Relaxed structures from a DFT study of Zn on Ir's site at the 1/2⟨110⟩ 60° dislocation in Ir (Fm-3m)

They can include metastable forms and reference structures, such as a clean host or a free molecule. Learned potentials proposed many of the starting structures, and made any amorphous part.

The defect in the dipole's cell (Ir629Zn), relaxed in PBEsol with the first 417 atoms held:
630
Lattice="41.2196 0 -0.6772 1.2199 26.5685 0.7014 0 0 8.1259" pbc="T T T"
Ir 34.02 0.874 -0.262
Ir 29.19 1.041 -0.292
Ir 24.336 1.26 -0.314
Ir 38.848 0.854 -0.192
Ir 35.643 3.057 -0.193
Ir 30.854 3.17 -0.224
Ir 26.027 3.374 -0.24
Ir 32.51 5.323 -0.163
Ir 27.737 5.492 -0.171
Ir 22.82 5.698 -0.175
Ir 40.429 3.069 -0.131
Ir 37.247 5.254 -0.142
Ir 24.94 7.872 -0.109
Ir 20.484 8.04 -0.073
Ir 26.536 10.019 -0.053
Ir 16.011 7.983 0.024
Ir 21.998 10.23 -0.01
Ir 23.564 12.403 0.025
Ir 17.475 10.246 0.074
Ir 19.005 12.484 0.07
Ir 15.953 14.682 0.139
Ir 20.551 14.695 0.09
Ir 22.118 16.889 0.12
Ir 12.946 10.178 0.213
Ir 14.444 12.432 0.158
Ir 11.351 14.57 0.23
Ir 23.715 19.074 0.159
Ir 25.382 21.24 0.206
Ir 11.497 7.925 0.259
Ir 9.859 12.287 0.304
Ir 27.056 23.379 0.269
Ir 28.732 25.497 0.338
Ir 23.893 25.694 0.313
Ir 8.376 9.992 0.387
Ir 5.27 12.09 0.448
Ir 6.76 14.384 0.36
Ir 2.274 7.549 0.544
Ir 6.922 7.704 0.468
Ir 3.773 9.811 0.503
Ir 2.463 0.949 0.604
Ir 3.997 3.19 0.607
Ir 0.762 5.301 0.563
Ir 5.506 5.436 0.586
Ir 7.292 1.122 0.678
Ir 8.803 3.365 0.669
Ir 10.305 5.602 0.677
Ir 12.145 1.304 0.775
Ir 17.028 1.386 0.948
Ir 13.699 3.519 0.879
Ir 21.9 1.357 1.022
Ir 18.641 3.585 1.041
Ir 36.431 0.846 1.119
Ir 31.609 0.943 1.074
Ir 26.766 1.15 1.052
Ir 33.252 3.097 1.143
Ir 28.447 3.265 1.122
Ir 23.597 3.489 1.104
Ir 15.245 5.711 1.092
Ir 38.034 3.048 1.187
Ir 34.88 5.274 1.2
Ir 39.614 5.263 1.228
Ir 30.131 5.398 1.186
Ir 25.317 5.599 1.183
Ir 20.22 5.746 1.175
Ir 27.206 7.746 1.238
Ir 18.258 8.008 1.315
Ir 22.705 7.995 1.259
Ir 24.265 10.141 1.319
Ir 2.131 25.277 1.271
Ir 19.733 10.259 1.379
Ir 21.284 12.469 1.398
Ir 22.851 14.649 1.43
Ir 5.482 23.209 1.39
Ir 6.988 25.452 1.382
Ir 13.752 7.978 1.495
Ir 15.216 10.219 1.49
Ir 16.726 12.467 1.462
Ir 13.652 14.636 1.533
Ir 18.251 14.704 1.465
Ir 24.428 16.827 1.468
Ir 15.171 16.891 1.512
Ir 19.802 16.921 1.481
Ir 12.038 19.034 1.535
Ir 16.707 19.131 1.51
Ir 21.382 19.122 1.511
Ir 8.789 21.141 1.481
Ir 13.537 21.285 1.504
Ir 18.272 21.353 1.531
Ir 10.291 23.387 1.456
Ir 15.081 23.522 1.514
Ir 11.82 25.629 1.454
Ir 12.154 12.372 1.579
Ir 9.054 14.484 1.645
Ir 10.546 16.768 1.584
Ir 7.398 18.868 1.626
Ir 23.007 21.306 1.554
Ir 24.653 23.467 1.613
Ir 19.867 23.557 1.579
Ir 16.652 25.742 1.564
Ir 21.483 25.749 1.647
Ir 9.222 7.81 1.74
Ir 10.664 10.097 1.656
Ir 7.565 12.187 1.735
Ir 5.95 16.577 1.71
Ir 26.309 25.604 1.682
Ir 6.079 9.893 1.807
Ir 0.049 0.886 1.904
Ir 1.602 3.119 1.934
Ir 3.131 5.362 1.928
Ir 4.603 7.618 1.871
Ir 4.875 1.031 1.997
Ir 6.399 3.274 1.99
Ir 7.892 5.521 1.958
Ir 9.719 1.218 2.072
Ir 11.224 3.461 2.081
Ir 14.583 1.353 2.225
Ir 19.468 1.397 2.347
Ir 16.165 3.555 2.34
Ir 12.782 5.647 2.277
Ir 34.02 0.874 2.447
Ir 29.19 1.041 2.416
Ir 24.336 1.26 2.395
Ir 21.138 3.581 2.435
Ir 38.848 0.854 2.517
Ir 35.643 3.057 2.515
Ir 30.854 3.17 2.485
Ir 26.027 3.374 2.469
Ir 32.51 5.323 2.546
Ir 27.737 5.492 2.538
Ir 17.706 5.741 2.507
Ir 22.82 5.698 2.534
Ir 40.429 3.069 2.577
Ir 37.247 5.254 2.567
Ir 24.94 7.872 2.6
Ir 20.484 8.04 2.636
Ir 16.011 7.983 2.732
Ir 26.536 10.019 2.656
Ir 21.998 10.23 2.698
Ir 23.564 12.403 2.733
Ir 4.559 25.355 2.693
Ir 17.475 10.246 2.783
Ir 19.005 12.484 2.778
Ir 15.953 14.682 2.848
Ir 20.551 14.695 2.799
Ir 17.486 16.921 2.847
Ir 22.118 16.889 2.828
Ir 6.395 21.055 2.807
Ir 11.166 21.22 2.848
Ir 7.888 23.301 2.78
Ir 12.688 23.464 2.837
Ir 9.407 25.544 2.772
Ir 12.946 10.178 2.922
Ir 14.444 12.432 2.867
Ir 11.351 14.57 2.938
Ir 12.857 16.839 2.896
Ir 9.711 18.96 2.923
Ir 14.371 19.093 2.871
Ir 19.045 19.142 2.863
Ir 23.715 19.074 2.867
Ir 25.382 21.24 2.915
Ir 15.905 21.333 2.87
Ir 20.639 21.343 2.898
Ir 17.475 23.554 2.904
Ir 14.233 25.7 2.857
Ir 11.497 7.925 2.968
Ir 9.859 12.287 3.013
Ir 8.244 16.68 2.993
Ir 27.056 23.379 2.977
Ir 22.258 23.529 2.953
Ir 28.732 25.497 3.046
Ir 23.893 25.694 3.022
Ir 19.07 25.762 2.969
Ir 8.376 9.992 3.096
Ir 6.76 14.384 3.069
Ir 6.922 7.704 3.177
Ir 3.773 9.811 3.212
Ir 5.27 12.09 3.156
Ir 2.463 0.949 3.312
Ir 3.997 3.19 3.316
Ir 0.762 5.301 3.272
Ir 5.506 5.436 3.295
Ir 2.274 7.549 3.253
Ir 7.292 1.122 3.386
Ir 8.803 3.365 3.377
Ir 10.305 5.602 3.386
Ir 12.145 1.304 3.484
Ir 13.699 3.519 3.587
Ir 17.028 1.386 3.657
Ir 21.9 1.357 3.731
Ir 18.641 3.585 3.749
Ir 36.431 0.846 3.828
Ir 31.609 0.943 3.783
Ir 26.766 1.15 3.761
Ir 28.447 3.265 3.831
Ir 23.597 3.489 3.813
Ir 15.245 5.711 3.801
Ir 38.034 3.048 3.895
Ir 33.252 3.097 3.852
Ir 34.88 5.274 3.908
Ir 39.614 5.263 3.937
Ir 30.131 5.398 3.894
Ir 25.317 5.599 3.892
Ir 20.22 5.746 3.883
Ir 27.206 7.746 3.947
Ir 18.258 8.008 4.023
Ir 22.705 7.995 3.968
Ir 24.265 10.141 4.028
Ir 2.131 25.277 3.98
Ir 19.733 10.259 4.088
Ir 21.284 12.469 4.106
Ir 22.851 14.649 4.139
Ir 5.482 23.209 4.098
Ir 6.988 25.452 4.091
Ir 13.752 7.978 4.203
Ir 15.216 10.219 4.199
Ir 16.726 12.467 4.17
Ir 13.652 14.636 4.241
Ir 18.251 14.704 4.174
Ir 24.428 16.827 4.177
Ir 15.171 16.891 4.221
Ir 19.802 16.921 4.19
Ir 12.038 19.034 4.244
Ir 16.707 19.132 4.218
Ir 21.382 19.122 4.219
Ir 8.789 21.141 4.19
Ir 13.537 21.285 4.213
Ir 18.272 21.353 4.239
Ir 10.291 23.387 4.164
Ir 15.081 23.522 4.222
Ir 11.82 25.629 4.163
Ir 12.154 12.372 4.288
Ir 10.546 16.768 4.292
Ir 7.398 18.868 4.335
Ir 23.007 21.306 4.263
Ir 24.653 23.467 4.322
Ir 19.867 23.557 4.287
Ir 16.652 25.742 4.273
Ir 9.222 7.81 4.449
Ir 10.664 10.097 4.365
Ir 7.565 12.187 4.444
Ir 9.054 14.484 4.353
Ir 5.95 16.577 4.419
Ir 26.309 25.604 4.39
Ir 21.483 25.749 4.355
Ir 6.079 9.893 4.516
Ir 0.049 0.886 4.613
Ir 1.602 3.119 4.642
Ir 3.131 5.362 4.637
Ir 4.603 7.618 4.579
Ir 4.875 1.031 4.705
Ir 6.399 3.274 4.699
Ir 7.892 5.521 4.667
Ir 9.719 1.218 4.78
Ir 11.224 3.461 4.79
Ir 14.583 1.353 4.933
Ir 16.165 3.555 5.048
Ir 12.782 5.647 4.985
Ir 29.19 1.041 5.125
Ir 24.336 1.26 5.103
Ir 19.468 1.397 5.056
Ir 21.138 3.581 5.144
Ir 34.02 0.874 5.156
Ir 38.848 0.854 5.226
Ir 35.643 3.057 5.224
Ir 30.854 3.17 5.194
Ir 26.027 3.374 5.178
Ir 27.737 5.492 5.246
Ir 17.706 5.741 5.216
Ir 22.82 5.698 5.243
Ir 40.429 3.069 5.286
Ir 32.51 5.323 5.254
Ir 37.247 5.254 5.275
Ir 24.94 7.872 5.308
Ir 20.484 8.04 5.344
Ir 16.011 7.983 5.441
Ir 26.536 10.019 5.365
Ir 21.998 10.23 5.407
Ir 23.564 12.403 5.442
Ir 4.559 25.355 5.402
Ir 17.475 10.246 5.492
Ir 19.005 12.484 5.487
Ir 20.551 14.695 5.508
Ir 22.118 16.889 5.537
Ir 6.395 21.055 5.516
Ir 7.888 23.301 5.489
Ir 12.688 23.464 5.546
Ir 9.407 25.544 5.481
Ir 12.946 10.178 5.63
Ir 14.444 12.432 5.576
Ir 11.351 14.57 5.647
Ir 15.953 14.682 5.556
Ir 12.857 16.839 5.605
Ir 17.486 16.921 5.556
Ir 9.711 18.96 5.631
Ir 14.371 19.093 5.58
Ir 19.045 19.142 5.572
Ir 23.715 19.074 5.576
Ir 11.166 21.22 5.557
Ir 25.382 21.24 5.623
Ir 15.905 21.333 5.579
Ir 20.639 21.343 5.607
Ir 17.475 23.554 5.613
Ir 14.233 25.7 5.565
Ir 11.497 7.925 5.676
Ir 9.859 12.287 5.722
Ir 8.244 16.68 5.702
Ir 27.056 23.379 5.686
Ir 22.258 23.529 5.662
Ir 23.893 25.694 5.73
Ir 19.07 25.762 5.678
Ir 8.376 9.992 5.804
Ir 6.76 14.384 5.778
Ir 28.732 25.497 5.755
Ir 6.922 7.704 5.885
Ir 3.773 9.811 5.921
Ir 5.27 12.09 5.865
Ir 2.463 0.949 6.021
Ir 3.997 3.19 6.024
Ir 0.762 5.301 5.981
Ir 5.506 5.436 6.003
Ir 2.274 7.549 5.961
Ir 7.292 1.122 6.095
Ir 8.803 3.365 6.086
Ir 10.305 5.602 6.094
Ir 12.145 1.304 6.192
Ir 13.699 3.519 6.296
Ir 17.028 1.386 6.366
Ir 21.9 1.357 6.439
Ir 36.431 0.846 6.537
Ir 31.609 0.943 6.492
Ir 26.766 1.15 6.47
Ir 28.447 3.265 6.539
Ir 23.597 3.489 6.521
Ir 18.641 3.585 6.458
Ir 15.245 5.711 6.509
Ir 38.034 3.048 6.604
Ir 33.252 3.097 6.561
Ir 34.88 5.274 6.617
Ir 39.614 5.263 6.645
Ir 30.131 5.398 6.603
Ir 25.317 5.599 6.6
Ir 20.22 5.746 6.592
Ir 27.206 7.746 6.655
Ir 18.258 8.008 6.732
Ir 22.705 7.995 6.677
Ir 24.265 10.141 6.737
Ir 2.131 25.277 6.689
Ir 19.733 10.259 6.796
Ir 21.284 12.469 6.815
Ir 22.851 14.649 6.848
Ir 5.482 23.209 6.807
Ir 6.988 25.452 6.799
Ir 13.752 7.978 6.912
Ir 15.216 10.219 6.908
Ir 16.726 12.467 6.879
Ir 18.251 14.704 6.882
Ir 24.428 16.827 6.886
Ir 15.171 16.891 6.929
Ir 19.802 16.921 6.899
Ir 16.707 19.132 6.927
Ir 21.382 19.122 6.928
Ir 8.789 21.141 6.899
Ir 13.537 21.285 6.922
Ir 18.272 21.353 6.948
Ir 10.291 23.387 6.873
Ir 15.081 23.522 6.931
Ir 11.82 25.629 6.871
Ir 12.154 12.372 6.997
Ir 13.652 14.636 6.95
Ir 10.546 16.768 7.001
Ir 7.398 18.868 7.043
Ir 12.038 19.034 6.952
Ir 23.007 21.306 6.971
Ir 24.653 23.467 7.03
Ir 19.867 23.557 6.996
Ir 16.652 25.742 6.982
Ir 10.664 10.097 7.074
Ir 9.054 14.484 7.062
Ir 5.95 16.577 7.128
Ir 26.309 25.604 7.099
Ir 21.483 25.749 7.064
Ir 9.222 7.81 7.158
Ir 6.079 9.893 7.224
Ir 7.565 12.187 7.153
Ir 0.049 0.886 7.322
Ir 3.131 5.362 7.346
Ir 4.603 7.618 7.288
Ir 4.875 1.031 7.414
Ir 1.602 3.119 7.351
Ir 6.399 3.274 7.407
Ir 7.892 5.521 7.376
Ir 9.719 1.218 7.489
Ir 11.224 3.461 7.498
Ir 14.583 1.353 7.642
Ir 12.782 5.647 7.694
Ir 19.468 1.397 7.765
Ir 16.165 3.555 7.757
Ir 21.138 3.581 7.852
Ir 17.706 5.741 7.925
Ir 4.559 25.355 8.11
Ir 6.395 21.055 8.225
Ir 7.888 23.301 8.198
Ir 9.407 25.544 8.19
Ir 12.857 16.839 8.313
Ir 17.486 16.921 8.265
Ir 9.711 18.96 8.34
Ir 14.371 19.093 8.289
Ir 19.045 19.142 8.28
Ir 11.166 21.22 8.266
Ir 15.905 21.333 8.287
Ir 20.639 21.343 8.316
Ir 12.688 23.464 8.254
Ir 17.475 23.554 8.321
Ir 14.233 25.7 8.274
Ir 8.244 16.68 8.411
Ir 22.258 23.529 8.371
Ir 19.07 25.762 8.387
Ir 34.147 7.499 -0.119
Ir 38.822 7.468 -0.116
Ir 29.502 7.641 -0.119
Ir 35.733 9.695 -0.086
Ir 40.366 9.703 -0.112
Ir 31.117 9.816 -0.073
Ir 37.29 11.902 -0.066
Ir 38.812 14.141 -0.054
Ir 40.332 16.382 -0.074
Ir 41.801 18.628 -0.056
Ir 32.692 11.978 -0.033
Ir 28.118 12.182 -0.007
Ir 34.267 14.147 0
Ir 29.712 14.351 0.036
Zn 35.82 16.337 0.027
Ir 25.146 14.571 0.064
Ir 31.294 16.506 0.082
Ir 26.73 16.74 0.108
Ir 32.873 18.64 0.14
Ir 37.299 18.6 0.093
Ir 28.344 18.902 0.158
Ir 35.239 20.869 0.218
Ir 30.178 21.048 0.211
Ir 40.237 20.885 0.268
Ir 36.836 23.018 0.34
Ir 31.898 23.158 0.287
Ir 3.661 16.477 0.446
Ir 38.464 25.214 0.426
Ir 33.594 25.282 0.365
Ir 2.169 14.211 0.516
Ir 41.78 23.074 0.463
Ir 0.67 11.953 0.552
Ir 36.484 7.469 1.238
Ir 41.159 7.497 1.234
Ir 31.818 7.558 1.234
Ir 33.42 9.733 1.276
Ir 38.051 9.679 1.257
Ir 28.819 9.904 1.288
Ir 34.992 11.922 1.307
Ir 39.589 11.916 1.263
Ir 30.401 12.074 1.335
Ir 36.541 14.122 1.329
Ir 41.099 14.161 1.253
Ir 38.063 16.359 1.324
Ir 3.973 20.985 1.346
Ir 25.841 12.3 1.363
Ir 31.989 14.24 1.373
Ir 27.432 14.466 1.405
Ir 33.567 16.407 1.414
Ir 39.547 18.622 1.396
Ir 29.015 16.632 1.452
Ir 35.083 18.593 1.493
Ir 30.623 18.785 1.507
Ir 26.038 19 1.514
Ir 32.641 20.935 1.568
Ir 37.774 20.859 1.592
Ir 27.769 21.151 1.565
Ir 29.471 23.273 1.631
Ir 39.318 23.041 1.739
Ir 34.339 23.053 1.659
Ir 36.028 25.218 1.744
Ir 31.159 25.386 1.704
Ir 4.465 14.287 1.794
Ir 40.908 25.242 1.845
Ir 1.461 9.747 1.895
Ir 2.971 12.012 1.86
Ir 1.384 16.411 1.885
Ir 2.837 18.654 1.851
Ir 1.475 20.936 2.419
Ir 34.148 7.499 2.59
Ir 38.822 7.468 2.594
Ir 29.502 7.641 2.589
Ir 35.733 9.689 2.622
Ir 40.367 9.702 2.597
Ir 31.114 9.81 2.637
Ir 37.293 11.898 2.64
Ir 40.334 16.378 2.625
Ir 32.694 11.984 2.675
Ir 28.118 12.182 2.702
Ir 38.817 14.137 2.654
Ir 34.269 14.163 2.705
Ir 29.71 14.349 2.744
Ir 35.819 16.356 2.741
Ir 41.804 18.63 2.651
Ir 3.045 23.114 2.667
Ir 25.147 14.571 2.773
Ir 31.291 16.509 2.787
Ir 26.73 16.741 2.817
Ir 37.308 18.565 2.787
Ir 32.859 18.646 2.858
Ir 28.343 18.903 2.867
Ir 35.224 20.884 2.933
Ir 30.178 21.048 2.92
Ir 40.236 20.881 2.979
Ir 36.835 23.018 3.05
Ir 31.898 23.159 2.996
Ir 5.105 18.754 3.079
Ir 38.463 25.214 3.135
Ir 33.594 25.282 3.073
Ir 2.17 14.212 3.224
Ir 3.661 16.476 3.155
Ir 41.777 23.073 3.172
Ir 0.67 11.953 3.26
Ir 36.484 7.468 3.946
Ir 41.159 7.497 3.943
Ir 31.818 7.558 3.943
Ir 33.42 9.737 3.984
Ir 38.047 9.696 3.966
Ir 28.818 9.905 3.998
Ir 34.993 11.926 4.015
Ir 39.592 11.915 3.971
Ir 30.402 12.075 4.043
Ir 36.546 14.127 4.039
Ir 41.102 14.157 3.961
Ir 38.081 16.351 4.044
Ir 25.842 12.3 4.071
Ir 31.988 14.241 4.084
Ir 27.432 14.468 4.115
Ir 33.558 16.41 4.125
Ir 39.546 18.615 4.105
Ir 3.973 20.983 4.055
Ir 29.032 16.63 4.16
Ir 35.087 18.581 4.187
Ir 30.618 18.787 4.219
Ir 26.039 19.001 4.222
Ir 32.645 20.942 4.276
Ir 37.764 20.851 4.292
Ir 27.771 21.152 4.274
Ir 29.471 23.274 4.34
Ir 39.313 23.039 4.447
Ir 34.349 23.051 4.367
Ir 31.16 25.386 4.412
Ir 4.464 14.287 4.503
Ir 36.027 25.218 4.454
Ir 1.461 9.748 4.603
Ir 2.971 12.011 4.568
Ir 1.365 16.412 4.597
Ir 2.837 18.65 4.559
Ir 40.906 25.24 4.553
Ir 1.477 20.936 5.126
Ir 34.148 7.499 5.298
Ir 38.821 7.469 5.3
Ir 29.502 7.641 5.297
Ir 35.733 9.689 5.331
Ir 40.366 9.702 5.305
Ir 31.114 9.81 5.343
Ir 37.294 11.893 5.348
Ir 40.339 16.377 5.344
Ir 32.693 11.984 5.386
Ir 28.118 12.182 5.411
Ir 38.821 14.133 5.359
Ir 34.269 14.164 5.425
Ir 35.826 16.35 5.438
Ir 41.802 18.631 5.364
Ir 3.047 23.114 5.375
Ir 29.71 14.349 5.455
Ir 25.147 14.571 5.481
Ir 31.293 16.51 5.507
Ir 26.73 16.74 5.524
Ir 37.305 18.57 5.519
Ir 32.869 18.646 5.558
Ir 28.342 18.902 5.577
Ir 35.197 20.875 5.649
Ir 30.178 21.047 5.629
Ir 40.236 20.882 5.687
Ir 31.898 23.159 5.704
Ir 5.104 18.754 5.787
Ir 36.826 23.01 5.755
Ir 38.458 25.212 5.843
Ir 33.594 25.282 5.784
Ir 2.17 14.211 5.933
Ir 3.66 16.476 5.861
Ir 41.78 23.073 5.88
Ir 0.67 11.953 5.97
Ir 36.483 7.468 6.655
Ir 41.158 7.497 6.651
Ir 31.817 7.557 6.651
Ir 33.42 9.734 6.691
Ir 38.051 9.679 6.676
Ir 28.819 9.905 6.707
Ir 34.992 11.923 6.725
Ir 39.589 11.915 6.682
Ir 36.548 14.104 6.736
Ir 41.099 14.161 6.672
Ir 30.4 12.074 6.75
Ir 25.841 12.3 6.78
Ir 31.989 14.241 6.794
Ir 27.432 14.466 6.823
Ir 33.571 16.402 6.84
Ir 38.071 16.351 6.755
Ir 39.544 18.618 6.816
Ir 3.974 20.984 6.763
Ir 29.015 16.632 6.869
Ir 35.101 18.57 6.908
Ir 30.624 18.785 6.925
Ir 26.037 19 6.931
Ir 32.639 20.936 6.985
Ir 37.773 20.865 6.996
Ir 27.77 21.152 6.982
Ir 29.472 23.274 7.049
Ir 34.337 23.052 7.08
Ir 31.159 25.386 7.121
Ir 4.464 14.287 7.211
Ir 39.319 23.043 7.157
Ir 36.026 25.217 7.162
Ir 1.461 9.747 7.311
Ir 2.971 12.012 7.277
Ir 1.384 16.411 7.304
Ir 2.838 18.653 7.267
Ir 40.908 25.242 7.261
Ir 1.477 20.935 7.836
Ir 3.046 23.114 8.084
Ir 5.105 18.754 8.496
